Relaxed structures from a DFT study of these cases:
- bis(ethylcyclopentadienyl)ruthenium adsorbed on a full inhibitor layer of 3-hexyne (bound by hexyne → C6H9* + ½ H2; 3.2 per nm²) on bare Ru(0001)
- the reaction Ru(EtCp)2 → C14H17Ru* + H* (by C-H scission; Ru(EtCp)2 = bis(ethylcyclopentadienyl)ruthenium) at a full inhibitor layer of 3-hexyne (bound by hexyne → C6H9* + ½ H2; 3.2 per nm²) on bare Ru(0001)
- bis(ethylcyclopentadienyl)ruthenium adsorbed on a full inhibitor layer of 3-hexyne (bound by hexyne → C6H9* + ½ H2; 3.2 per nm²), less one molecule per cell, on bare Ru(0001)
- the reaction Ru(EtCp)2 → C14H17Ru* + H* (by C-H scission; Ru(EtCp)2 = bis(ethylcyclopentadienyl)ruthenium) at a full inhibitor layer of 3-hexyne (bound by hexyne → C6H9* + ½ H2; 3.2 per nm²), less one molecule per cell, on bare Ru(0001)

They can include metastable forms and reference structures, such as a clean host or a free molecule. Learned potentials proposed many of the starting structures, and made any amorphous part.

A slab (C44H63Ru101), relaxed in r2SCAN+rVV10 with the first 50 atoms held:
208
Lattice="13.485 0 0 -6.7425 11.6784 0 0 0 30" pbc="T T F"
Ru 0 1.557 6
Ru 2.697 1.557 6
Ru 5.394 1.557 6
Ru 8.091 1.557 6
Ru 10.788 1.557 6
Ru -1.349 3.893 6
Ru 1.348 3.893 6
Ru 4.045 3.893 6
Ru 6.742 3.893 6
Ru 9.439 3.893 6
Ru -2.697 6.229 6
Ru 0 6.229 6
Ru 2.697 6.229 6
Ru 5.394 6.229 6
Ru 8.091 6.229 6
Ru -4.046 8.564 6
Ru -1.349 8.564 6
Ru 1.348 8.564 6
Ru 4.045 8.564 6
Ru 6.742 8.564 6
Ru -5.394 10.9 6
Ru -2.697 10.9 6
Ru 0 10.9 6
Ru 2.697 10.9 6
Ru 5.394 10.9 6
Ru 1.348 0.779 8.126
Ru 4.045 0.779 8.126
Ru 6.742 0.779 8.126
Ru 9.439 0.779 8.126
Ru 12.136 0.779 8.126
Ru 0 3.114 8.126
Ru 2.697 3.114 8.126
Ru 5.394 3.114 8.126
Ru 8.091 3.114 8.126
Ru 10.788 3.114 8.126
Ru -1.349 5.45 8.126
Ru 1.348 5.45 8.126
Ru 4.045 5.45 8.126
Ru 6.742 5.45 8.126
Ru 9.439 5.45 8.126
Ru -2.697 7.786 8.126
Ru 0 7.786 8.126
Ru 2.697 7.786 8.126
Ru 5.394 7.786 8.126
Ru 8.091 7.786 8.126
Ru -4.046 10.121 8.126
Ru -1.349 10.121 8.126
Ru 1.348 10.121 8.126
Ru 4.045 10.121 8.126
Ru 6.742 10.121 8.126
Ru -0.01 1.551 10.24
Ru 8.094 1.559 10.249
Ru 10.79 1.559 10.232
Ru -1.353 3.888 10.236
Ru 1.341 3.901 10.203
Ru 4.044 3.877 10.226
Ru 9.437 3.907 10.23
Ru 0.001 6.24 10.247
Ru 2.701 6.21 10.239
Ru -4.044 8.558 10.213
Ru -1.34 8.571 10.236
Ru 1.358 8.568 10.238
Ru 4.041 8.56 10.234
Ru -2.701 10.896 10.247
Ru 0.011 10.905 10.232
Ru 2.697 10.918 10.248
Ru 5.397 10.896 10.244
Ru 2.702 1.568 10.251
Ru 5.407 1.573 10.253
Ru 6.728 3.877 10.256
Ru -2.694 6.242 10.261
Ru 5.386 6.209 10.268
Ru 8.098 6.236 10.267
Ru 6.741 8.573 10.252
Ru -5.388 10.882 10.252
Ru 1.365 0.757 12.274
Ru 4.007 0.75 12.278
Ru 2.69 3.077 12.322
Ru 8.07 3.128 12.334
Ru 10.741 3.198 12.337
Ru 1.327 5.443 12.268
Ru -1.309 5.467 12.286
Ru 6.751 5.483 12.297
Ru 2.67 7.724 12.347
Ru -2.62 7.757 12.348
Ru 0.003 7.78 12.347
Ru 5.44 7.777 12.286
Ru -1.341 10.124 12.263
Ru 1.314 10.138 12.349
Ru 6.726 10.153 12.29
Ru 6.774 0.728 12.383
Ru 12.145 0.732 12.386
Ru 9.474 0.825 12.354
Ru 0.031 3.141 12.366
Ru 4.045 5.511 12.387
Ru 9.474 5.511 12.361
Ru 8.007 7.752 12.383
Ru -4.031 10.142 12.366
Ru 4.064 10.113 12.391
Ru 5.412 3.108 12.724
C -1.32 2.314 13.787
C -4.087 8.502 13.781
C 2.669 9.207 13.807
C 10.881 1.738 13.874
C -3.961 7.095 13.92
C 1.372 8.638 13.901
C 4.245 4.208 14.044
C 6.46 1.952 14.086
C 3.56 3.003 14.116
C 7.129 3.162 14.143
C -0.303 3.008 14.51
C -4.059 9.755 14.499
C 3.721 9.836 14.54
H 5.277 0.258 14.585
C 6.281 0.681 14.63
C 4.326 5.5 14.593
H 7.3 9.879 14.73
H -1.416 4.835 14.772
H 5.317 5.916 14.763
H -1.248 7.897 14.837
H 5.096 8.182 14.848
H 2.737 1.282 15.034
H 0.457 2.373 14.961
H -3.118 9.98 15.004
H 3.434 10.775 15.001
H 7.245 5.058 15.105
H 9.412 0.869 15.161
C 10.275 1.528 15.242
H 9.617 5.378 15.196
H -0.951 9.597 15.181
C -5.281 10.24 15.235
C 3.332 2.152 15.334
C -0.655 4.244 15.299
H 2.309 5.51 15.306
C 9.665 6.464 15.29
C 0.815 8.342 15.287
H -5.341 11.333 15.258
C 7.324 4 15.371
H 0.214 4.889 15.447
H 3.131 7.064 15.436
C 4.703 9.058 15.378
H 1.114 11.063 15.377
C 3.263 5.991 15.531
H 1.022 7.292 15.51
C -0.672 8.58 15.468
H 9.872 2.496 15.565
H -2.808 6.685 15.649
H 5.551 9.686 15.647
C 7.142 0.126 15.74
H 4.289 1.754 15.686
H 8.37 3.87 15.673
H 11.856 0.182 15.863
H 7.641 7.004 15.88
H 1.381 8.934 16.019
H 7.703 0.921 16.234
H 1.769 3.417 16.183
C 11.26 0.997 16.28
H 5.377 3.83 16.308
H -1.063 3.995 16.29
C 8.645 6.963 16.312
H 4.244 8.71 16.313
H -5.319 9.883 16.274
C 2.655 2.874 16.502
H -0.955 8.428 16.512
H -0.227 11.323 16.493
H 11.956 1.772 16.603
C 6.425 3.676 16.559
H 3.521 5.778 16.577
H -4.593 7.97 16.646
H 6.546 2.639 16.878
H 3.331 3.59 16.969
H -3.698 11.66 17
H 10.732 0.624 17.161
H 8.621 6.31 17.187
H 2.355 2.153 17.267
H 6.669 4.322 17.406
H -2.89 9.178 17.646
C -2.889 11.416 17.669
C -2.46 10.1 18.011
H 5.915 10.608 17.961
H -6.043 11.498 17.961
H 4.626 1.741 18.311
C 4.691 0.665 18.362
C 6.656 11.09 18.6
H 0.204 8.779 18.657
C -1.348 10.197 18.909
H 12.907 0.247 19.102
H 7.604 9.212 19.082
C -1.102 11.593 19.121
C -0.542 9.044 19.419
H -1.198 8.174 19.513
C 7.229 10.099 19.604
H 6.416 0.331 19.745
Ru -3.119 11.119 19.815
H 1.339 1.198 20.292
H 6.423 9.745 20.259
C -5.158 10.655 20.456
H 0.889 10.122 20.646
C 1.863 0.357 20.719
C 0.166 9.31 20.74
H 0.708 8.424 21.076
C -4.228 9.885 21.226
H -4.185 8.807 21.256
H -0.553 9.59 21.511
C 2.952 0.434 21.639
H 3.387 1.339 22.033
C -3.389 10.78 21.956
H -2.603 10.501 22.64

A slab (C44H63Ru101), relaxed in r2SCAN+rVV10 with the first 50 atoms held:
208
Lattice="13.485 0 0 -6.7425 11.6784 0 0 0 30" pbc="T T F"
Ru 0 1.557 6
Ru 2.697 1.557 6
Ru 5.394 1.557 6
Ru 8.091 1.557 6
Ru 10.788 1.557 6
Ru -1.349 3.893 6
Ru 1.348 3.893 6
Ru 4.045 3.893 6
Ru 6.742 3.893 6
Ru 9.439 3.893 6
Ru -2.697 6.229 6
Ru 0 6.229 6
Ru 2.697 6.229 6
Ru 5.394 6.229 6
Ru 8.091 6.229 6
Ru -4.046 8.564 6
Ru -1.349 8.564 6
Ru 1.348 8.564 6
Ru 4.045 8.564 6
Ru 6.742 8.564 6
Ru -5.394 10.9 6
Ru -2.697 10.9 6
Ru 0 10.9 6
Ru 2.697 10.9 6
Ru 5.394 10.9 6
Ru 1.348 0.779 8.126
Ru 4.045 0.779 8.126
Ru 6.742 0.779 8.126
Ru 9.439 0.779 8.126
Ru 12.136 0.779 8.126
Ru 0 3.114 8.126
Ru 2.697 3.114 8.126
Ru 5.394 3.114 8.126
Ru 8.091 3.114 8.126
Ru 10.788 3.114 8.126
Ru -1.349 5.45 8.126
Ru 1.348 5.45 8.126
Ru 4.045 5.45 8.126
Ru 6.742 5.45 8.126
Ru 9.439 5.45 8.126
Ru -2.697 7.786 8.126
Ru 0 7.786 8.126
Ru 2.697 7.786 8.126
Ru 5.394 7.786 8.126
Ru 8.091 7.786 8.126
Ru -4.046 10.121 8.126
Ru -1.349 10.121 8.126
Ru 1.348 10.121 8.126
Ru 4.045 10.121 8.126
Ru 6.742 10.121 8.126
Ru -0.01 1.55 10.239
Ru 8.094 1.559 10.25
Ru 10.79 1.559 10.232
Ru -1.352 3.889 10.237
Ru 1.341 3.901 10.203
Ru 4.044 3.878 10.226
Ru 9.438 3.907 10.23
Ru 0 6.239 10.248
Ru 2.701 6.209 10.238
Ru -4.044 8.558 10.212
Ru -1.339 8.57 10.237
Ru 1.358 8.567 10.238
Ru 4.04 8.56 10.234
Ru -2.701 10.896 10.247
Ru 0.011 10.905 10.233
Ru 2.697 10.918 10.248
Ru 5.396 10.895 10.243
Ru 2.702 1.568 10.251
Ru 5.408 1.573 10.252
Ru 6.729 3.878 10.255
Ru -2.694 6.241 10.262
Ru 5.385 6.209 10.268
Ru 8.098 6.237 10.268
Ru 6.741 8.573 10.25
Ru -5.389 10.882 10.25
Ru 1.366 0.755 12.274
Ru 4.008 0.75 12.278
Ru 2.69 3.076 12.324
Ru 8.072 3.129 12.334
Ru 10.744 3.195 12.339
Ru 1.327 5.442 12.267
Ru -1.309 5.467 12.288
Ru 6.751 5.483 12.297
Ru 2.669 7.723 12.345
Ru -2.615 7.754 12.35
Ru 5.44 7.778 12.286
Ru -1.341 10.126 12.263
Ru 6.726 10.152 12.289
Ru 6.782 0.727 12.385
Ru 12.148 0.729 12.383
Ru 9.476 0.825 12.354
Ru 0.031 3.141 12.364
Ru 4.043 5.511 12.387
Ru 9.471 5.514 12.364
Ru 0.002 7.779 12.35
Ru 8.006 7.754 12.382
Ru -4.029 10.14 12.357
Ru 1.314 10.139 12.35
Ru 4.063 10.111 12.387
Ru 5.413 3.11 12.72
C -1.316 2.31 13.786
C -4.077 8.505 13.772
C 2.665 9.199 13.805
C 10.888 1.729 13.875
C -3.971 7.095 13.917
C 1.364 8.637 13.901
C 4.244 4.208 14.041
C 6.459 1.956 14.081
C 3.571 2.997 14.114
C 7.129 3.166 14.141
C -0.296 2.999 14.509
C -4.021 9.758 14.488
C 3.724 9.821 14.534
H 5.307 0.241 14.58
C 6.297 0.691 14.642
C 4.315 5.498 14.595
H -1.424 4.811 14.805
H 5.302 5.923 14.767
H 5.107 8.169 14.809
H 7.352 9.855 14.825
H 0.468 2.361 14.949
H -1.294 8.009 14.909
H 2.81 1.246 15.03
H -3.063 9.96 14.967
H 3.442 10.757 15.006
H 7.258 5.057 15.105
H 9.44 0.83 15.162
C 10.291 1.503 15.245
H 9.615 5.397 15.223
H -0.887 9.701 15.159
C -5.215 10.279 15.247
H -5.301 11.369 15.178
C 3.374 2.136 15.33
C -0.643 4.228 15.31
H 2.299 5.48 15.312
C 9.633 6.486 15.3
C 0.805 8.353 15.291
C 7.325 3.999 15.372
H 0.222 4.883 15.439
H 3.1 7.046 15.446
C 4.711 9.035 15.355
C 3.247 5.975 15.536
H 0.949 7.29 15.5
C -0.664 8.685 15.493
H 1.071 11.053 15.479
H 9.874 2.461 15.576
H 5.558 9.662 15.632
H 4.349 1.779 15.676
H 8.369 3.859 15.678
H -2.858 6.74 15.688
C 7.148 0.185 15.782
H 7.574 6.966 15.814
H 11.877 0.16 15.853
H 1.414 8.9 16.022
H 7.76 0.987 16.194
H 1.767 3.33 16.209
C 11.29 0.98 16.274
H 5.373 3.874 16.306
H -1.021 3.97 16.311
C 8.566 6.979 16.275
H 4.259 8.668 16.285
H -5.171 10.03 16.316
C 2.678 2.817 16.51
H 11.989 1.759 16.578
C 6.416 3.689 16.556
H 3.51 5.761 16.58
H 8.76 8.007 16.577
H -0.932 8.608 16.551
H -3.03 11.465 16.624
H -0.233 11.484 16.584
H 6.508 2.649 16.872
H 3.33 3.552 16.984
H 10.778 0.617 17.168
H 8.54 6.359 17.174
H 2.424 2.062 17.258
H 6.677 4.324 17.407
H 0.231 0.174 17.55
C -2.787 11.199 17.64
H -3.182 8.993 17.699
H 6.84 9.092 17.694
C -2.874 9.892 18.211
H 4.58 1.475 18.545
C 0.499 0.03 18.587
H 4.611 9.8 18.602
C 4.414 0.413 18.659
H 4.808 8.046 18.704
C 6.678 9.158 18.773
C 5.185 9.001 19.075
H 7.238 8.333 19.225
H 1.085 2.09 19.253
C 7.207 10.458 19.287
Ru -4.23 11.223 19.263
C 0.953 1.044 19.487
C -2.471 9.983 19.58
C -2.13 11.346 19.866
H 4.999 9.048 20.15
H -2.438 9.162 20.28
C -5.841 10.715 20.628
C 1.201 0.428 20.753
H 6.249 0.167 21.117
C 5.153 0.213 21.151
H 4.895 1.274 21.213
H -5.753 9.972 21.408
H 1.554 0.929 21.642
H -1.771 10.117 22.393
H -3.174 11.183 22.442
C -2.084 11.162 22.394
H -1.686 11.623 23.299

A slab (C30H45Ru100), relaxed in r2SCAN+rVV10 with the first 50 atoms held:
175
Lattice="13.485 0 0 -6.7425 11.6784 0 0 0 25" pbc="T T F"
Ru 0 1.557 6
Ru 2.697 1.557 6
Ru 5.394 1.557 6
Ru 8.091 1.557 6
Ru 10.788 1.557 6
Ru -1.349 3.893 6
Ru 1.348 3.893 6
Ru 4.045 3.893 6
Ru 6.742 3.893 6
Ru 9.439 3.893 6
Ru -2.697 6.229 6
Ru 0 6.229 6
Ru 2.697 6.229 6
Ru 5.394 6.229 6
Ru 8.091 6.229 6
Ru -4.046 8.564 6
Ru -1.349 8.564 6
Ru 1.348 8.564 6
Ru 4.045 8.564 6
Ru 6.742 8.564 6
Ru -5.394 10.9 6
Ru -2.697 10.9 6
Ru 0 10.9 6
Ru 2.697 10.9 6
Ru 5.394 10.9 6
Ru 1.348 0.779 8.126
Ru 4.045 0.779 8.126
Ru 6.742 0.779 8.126
Ru 9.439 0.779 8.126
Ru 12.136 0.779 8.126
Ru 0 3.114 8.126
Ru 2.697 3.114 8.126
Ru 5.394 3.114 8.126
Ru 8.091 3.114 8.126
Ru 10.788 3.114 8.126
Ru -1.349 5.45 8.126
Ru 1.348 5.45 8.126
Ru 4.045 5.45 8.126
Ru 6.742 5.45 8.126
Ru 9.439 5.45 8.126
Ru -2.697 7.786 8.126
Ru 0 7.786 8.126
Ru 2.697 7.786 8.126
Ru 5.394 7.786 8.126
Ru 8.091 7.786 8.126
Ru -4.046 10.121 8.126
Ru -1.349 10.121 8.126
Ru 1.348 10.121 8.126
Ru 4.045 10.121 8.126
Ru 6.742 10.121 8.126
Ru -0.01 1.551 10.239
Ru 10.79 1.559 10.232
Ru -1.353 3.889 10.236
Ru 1.341 3.902 10.202
Ru 4.044 3.877 10.225
Ru 9.437 3.907 10.231
Ru 0.001 6.24 10.246
Ru 2.701 6.21 10.236
Ru -4.045 8.559 10.213
Ru -1.34 8.571 10.234
Ru 1.357 8.569 10.237
Ru 4.039 8.56 10.235
Ru -2.701 10.897 10.247
Ru 0.011 10.907 10.235
Ru 2.698 10.918 10.249
Ru 5.396 10.894 10.243
Ru 2.701 1.569 10.252
Ru 5.407 1.574 10.254
Ru 8.094 1.56 10.25
Ru 6.73 3.878 10.254
Ru -2.694 6.243 10.261
Ru 5.385 6.208 10.269
Ru 8.097 6.236 10.268
Ru 6.741 8.572 10.253
Ru -5.388 10.881 10.252
Ru 4.007 0.75 12.279
Ru 1.364 0.755 12.273
Ru 2.691 3.074 12.323
Ru 8.073 3.133 12.334
Ru 10.743 3.196 12.34
Ru 1.326 5.443 12.267
Ru -1.309 5.468 12.286
Ru 6.749 5.483 12.298
Ru 2.664 7.723 12.346
Ru -2.619 7.76 12.346
Ru 0 7.779 12.347
Ru 5.438 7.777 12.288
Ru -1.343 10.125 12.263
Ru 1.312 10.142 12.35
Ru 6.724 10.152 12.289
Ru 6.783 0.73 12.386
Ru 12.147 0.729 12.383
Ru 9.475 0.825 12.354
Ru 0.03 3.141 12.365
Ru 4.039 5.507 12.385
Ru 9.475 5.513 12.361
Ru 8.005 7.751 12.385
Ru -4.032 10.141 12.367
Ru 4.063 10.109 12.392
Ru 5.411 3.113 12.719
C -1.312 2.304 13.787
C -4.091 8.502 13.784
C 2.662 9.193 13.807
C 10.889 1.729 13.872
C -3.949 7.097 13.917
C 1.353 8.648 13.9
C 4.222 4.19 14.039
C 6.468 1.981 14.081
C 3.569 2.968 14.114
C 7.13 3.196 14.138
C -0.293 2.994 14.51
C -4.063 9.757 14.501
C 3.722 9.807 14.541
H 5.319 0.266 14.574
C 6.309 0.716 14.64
C 4.277 5.484 14.589
H 7.295 9.901 14.732
H -1.422 4.803 14.799
H 5.26 5.909 14.78
H 5.087 8.141 14.816
H 0.473 2.358 14.949
H -1.322 8.061 14.89
H 2.785 1.226 15.033
H -3.121 9.98 15.003
H 3.445 10.743 15.016
H 9.445 0.812 15.147
H 7.258 5.097 15.096
H -0.89 9.748 15.114
C 10.29 1.492 15.239
H 9.629 5.37 15.178
C -5.282 10.25 15.239
C 3.365 2.107 15.331
C -0.647 4.22 15.313
H 2.245 5.476 15.255
C 9.706 6.454 15.279
C 0.779 8.377 15.287
H -5.326 11.343 15.267
C 7.323 4.037 15.365
H 3.057 7.032 15.429
C 4.698 9.009 15.364
H 0.216 4.874 15.453
C 3.191 5.958 15.511
H 0.905 7.313 15.502
C -0.687 8.735 15.471
H 1.057 11.066 15.508
H 9.863 2.445 15.574
H -2.748 6.644 15.601
H 5.549 9.624 15.65
H 4.333 1.729 15.673
H 8.366 3.897 15.676
C 7.148 0.217 15.79
H 11.886 0.158 15.847
H 7.723 7.05 15.946
H 1.391 8.917 16.021
H 7.77 1.015 16.192
H 1.785 3.331 16.216
C 11.288 0.968 16.269
H 5.368 3.898 16.291
H -1.037 3.96 16.308
C 8.74 6.972 16.341
H 4.236 8.641 16.289
H -5.321 9.887 16.275
C 2.69 2.804 16.513
C 6.412 3.731 16.548
H -0.972 8.675 16.526
H 11.978 1.751 16.585
H 3.425 5.729 16.559
H -0.243 11.539 16.597
H -4.449 7.964 16.681
H 6.516 2.695 16.876
H 3.357 3.529 16.979
H 10.77 0.593 17.155
H 8.725 6.306 17.207
H 2.421 2.064 17.271
H 6.66 4.378 17.393

A slab (C30H45Ru100), relaxed in r2SCAN+rVV10 with the first 50 atoms held:
175
Lattice="13.485 0 0 -6.7425 11.6784 0 0 0 25" pbc="T T F"
Ru 0 1.557 6
Ru 2.697 1.557 6
Ru 5.394 1.557 6
Ru 8.091 1.557 6
Ru 10.788 1.557 6
Ru -1.349 3.893 6
Ru 1.348 3.893 6
Ru 4.045 3.893 6
Ru 6.742 3.893 6
Ru 9.439 3.893 6
Ru -2.697 6.229 6
Ru 0 6.229 6
Ru 2.697 6.229 6
Ru 5.394 6.229 6
Ru 8.091 6.229 6
Ru -4.046 8.564 6
Ru -1.349 8.564 6
Ru 1.348 8.564 6
Ru 4.045 8.564 6
Ru 6.742 8.564 6
Ru -5.394 10.9 6
Ru -2.697 10.9 6
Ru 0 10.9 6
Ru 2.697 10.9 6
Ru 5.394 10.9 6
Ru 1.348 0.779 8.126
Ru 4.045 0.779 8.126
Ru 6.742 0.779 8.126
Ru 9.439 0.779 8.126
Ru 12.136 0.779 8.126
Ru 0 3.114 8.126
Ru 2.697 3.114 8.126
Ru 5.394 3.114 8.126
Ru 8.091 3.114 8.126
Ru 10.788 3.114 8.126
Ru -1.349 5.45 8.126
Ru 1.348 5.45 8.126
Ru 4.045 5.45 8.126
Ru 6.742 5.45 8.126
Ru 9.439 5.45 8.126
Ru -2.697 7.786 8.126
Ru 0 7.786 8.126
Ru 2.697 7.786 8.126
Ru 5.394 7.786 8.126
Ru 8.091 7.786 8.126
Ru -4.046 10.121 8.126
Ru -1.349 10.121 8.126
Ru 1.348 10.121 8.126
Ru 4.045 10.121 8.126
Ru 6.742 10.121 8.126
Ru -0.009 1.552 10.238
Ru 10.79 1.557 10.233
Ru -1.356 3.888 10.24
Ru 1.337 3.902 10.201
Ru 4.043 3.878 10.218
Ru 9.436 3.907 10.237
Ru 0 6.24 10.246
Ru 2.702 6.209 10.229
Ru -4.047 8.56 10.212
Ru -1.34 8.573 10.23
Ru 1.355 8.571 10.237
Ru 4.038 8.56 10.235
Ru -2.699 10.897 10.247
Ru 0.013 10.911 10.243
Ru 5.394 10.894 10.248
Ru 2.699 1.568 10.251
Ru 5.41 1.576 10.259
Ru 8.098 1.561 10.254
Ru 6.736 3.878 10.255
Ru -2.694 6.244 10.263
Ru 5.388 6.209 10.27
Ru 8.095 6.235 10.265
Ru 6.74 8.571 10.252
Ru -5.387 10.881 10.251
Ru 2.698 10.917 10.251
Ru 1.36 0.757 12.272
Ru 4.008 0.753 12.282
Ru 2.696 3.065 12.311
Ru 10.742 3.194 12.349
Ru 1.323 5.443 12.264
Ru -1.311 5.471 12.288
Ru 6.747 5.483 12.304
Ru 2.652 7.723 12.338
Ru -2.634 7.763 12.342
Ru -0.007 7.779 12.342
Ru 5.434 7.775 12.288
Ru -1.343 10.127 12.265
Ru 6.725 10.15 12.289
Ru 6.786 0.734 12.393
Ru 12.166 0.722 12.37
Ru 9.477 0.817 12.359
Ru 0.028 3.143 12.373
Ru 8.088 3.141 12.353
Ru 4.025 5.503 12.375
Ru 9.478 5.511 12.356
Ru 8.005 7.752 12.385
Ru -4.03 10.144 12.362
Ru 1.315 10.145 12.354
Ru 4.064 10.099 12.398
Ru 5.415 3.103 12.698
C -1.327 2.342 13.776
C -4.125 8.52 13.793
C 2.663 9.148 13.814
C 10.921 1.67 13.857
C -3.941 7.122 13.926
C 1.333 8.66 13.901
C 4.146 4.139 13.988
C 6.515 2.049 14.085
C 3.62 2.862 14.077
C 7.122 3.295 14.141
C -0.318 3.019 14.526
C 3.753 9.712 14.543
C -4.082 9.781 14.496
H 5.346 0.362 14.587
C 6.354 0.77 14.623
C 4.108 5.426 14.57
H 5.086 8.003 14.694
H 7.275 10.037 14.69
H -1.309 4.924 14.754
H 5.05 5.889 14.843
H -1.381 8.15 14.876
H 0.421 2.372 14.995
H 7.39 5.23 15.007
H 2.011 5.405 15.005
H -3.141 9.984 15.01
H 9.55 0.638 15.12
H 3.449 0.994 15.111
H -0.892 9.825 15.064
H 3.511 10.626 15.073
C 10.365 1.352 15.223
H 9.546 5.404 15.205
C -5.291 10.32 15.219
C 3.356 2.065 15.323
C -0.697 4.228 15.343
C 7.089 4.226 15.327
C 9.738 6.476 15.282
C 0.729 8.399 15.278
C 4.719 8.842 15.303
H -5.271 11.412 15.271
C 2.938 5.795 15.436
C -0.726 8.814 15.444
H 2.289 2.209 15.541
H -2.681 6.559 15.526
H 2.845 6.875 15.513
H 0.803 7.329 15.486
H 1.025 11.034 15.471
H 9.904 2.265 15.606
H 5.586 9.415 15.626
H 12.035 0.066 15.729
H 6.054 4.31 15.662
H 0.183 4.769 15.694
C 7.188 0.233 15.761
H 1.352 8.908 16.024
H 7.881 0.985 16.129
H 7.859 7.165 16.133
C 11.414 0.83 16.203
H -1.292 3.947 16.225
H 4.253 8.412 16.201
H -5.373 9.934 16.245
H 8.983 3.767 16.324
H 5.23 2.25 16.409
C 8.917 7.104 16.403
H 12.075 1.63 16.537
C 7.915 3.8 16.538
H 3.039 5.393 16.453
H -1.017 8.787 16.499
C 4.167 2.438 16.56
H -4.221 8.115 16.611
H -0.204 11.617 16.591
H 4.043 3.492 16.81
H 7.608 2.818 16.898
H 10.936 0.394 17.084
H 9.01 6.52 17.32
H 3.837 1.848 17.418
H 7.759 4.512 17.351
